Relaxed structures: Ni3Ga7 with Cu on 2 of 6 Ni sites and Bi on 7 of 14 Ga sites

The cell and atoms relaxed within their starting symmetry. The learned potential PET-MAD chose the sites of any additives.

The crystal (Bi7Cu2Ga7Ni4), relaxed in r2SCAN:
20
Lattice="7.5152 0.383 0.1017 -2.1499 8.0735 1.3273 -2.6053 -3.0598 6.4435" pbc="T T T"
Bi -0.547 2.583 0.677
Bi 2.509 0.731 1.021
Ni 1.994 3.343 1.054
Ga 5.904 5.7 1.239
Bi -0.672 -0.517 2.036
Ga 1.6 5.656 2.191
Ga 3.938 3.811 2.474
Ni -0.533 6.426 2.922
Ga 0.908 3.039 3.141
Cu -1.218 1.885 3.392
Bi 3.896 0.9 3.888
Ga -1.359 4.516 4.067
Cu 0.988 5.225 4.497
Ni 4.46 3.392 4.725
Bi 0.749 0.397 5.093
Ga 2.184 3.049 5.331
Bi 3.491 5.735 5.529
Ga -1.5 2.059 6.05
Ni 0.835 2.27 7.145
Bi 0.428 4.9 7.136
